Relaxed point defects in TaPd6Al (P4/mmm)

Each is one defect in a periodic cell, named by the atoms that it adds and removes. Nearby atoms may have rearranged, and its site needn't be the most stable one. Unless it was free, the lattice is the bulk crystal's, which may come from another functional.

One interstitial C atom (Al8CPd48Ta8), relaxed in r2SCAN with the lattice free:
65
Lattice="7.8355 0 7.8076 0 7.8461 -7.8076 -15.671 15.6922 -15.6152" pbc="T T T"
Pd -11.748 17.655 -17.556
Pd -13.71 19.611 -17.572
Pd -11.748 21.567 -17.556
Pd -9.796 17.639 -15.623
Ta -11.747 19.611 -15.623
Ta -7.954 19.611 -15.623
Pd -11.739 13.749 -13.67
Pd -13.71 15.708 -13.684
Pd -9.792 15.688 -13.687
Pd -7.845 17.627 -13.67
Pd -11.748 17.655 -13.689
Pd -5.874 19.611 -13.526
Pd -9.792 13.738 -11.719
Pd -5.874 13.763 -11.731
Al -11.752 15.688 -11.719
Al -7.831 15.688 -11.719
Pd -9.792 17.638 -11.719
Pd -5.874 17.613 -11.707
Al -7.836 19.611 -11.713
Pd -5.874 11.765 -9.911
Pd -9.795 11.765 -9.777
Pd -7.845 13.749 -9.768
Pd -3.903 13.749 -9.768
Pd -5.874 15.708 -9.753
Pd -1.956 15.688 -9.75
Pd -5.874 9.686 -7.815
Pd -1.952 9.793 -7.815
C -5.874 11.765 -7.815
Ta -3.795 11.765 -7.815
Pd -1.952 13.736 -7.815
Pd -5.874 13.844 -7.815
Ta -7.83 15.698 -7.815
Ta -3.918 15.698 -7.815
Pd -0.01 5.903 -5.862
Pd -5.874 7.822 -5.877
Pd -1.956 7.842 -5.88
Pd -3.903 9.781 -5.862
Pd 0 9.809 -5.882
Pd -1.953 11.765 -5.853
Pd 0 13.721 -5.882
Pd -1.956 5.892 -3.911
Pd 1.961 5.917 -3.899
Al -3.917 7.842 -3.911
Al 0.004 7.842 -3.911
Pd -1.956 9.792 -3.911
Pd 1.961 9.766 -3.923
Al -3.912 11.765 -3.905
Al -0.001 11.765 -3.917
Pd -1.953 3.919 -1.969
Pd -0.01 9.781 -1.96
Pd 3.932 9.781 -1.96
Pd 0 1.962 -1.94
Pd 0 5.875 -1.94
Pd 1.961 7.822 -1.946
Pd 5.879 7.842 -1.942
Pd 1.961 1.972 -0.007
Ta -0.001 3.919 -0.007
Pd 1.961 5.865 -0.007
Pd 5.875 5.89 -0.007
Ta 0.006 7.832 -0.007
Ta 3.917 7.832 -0.007
Pd 1.961 3.919 1.942
Pd 3.923 5.875 1.926
Pd 5.876 3.919 1.955
Al 3.923 3.919 3.891
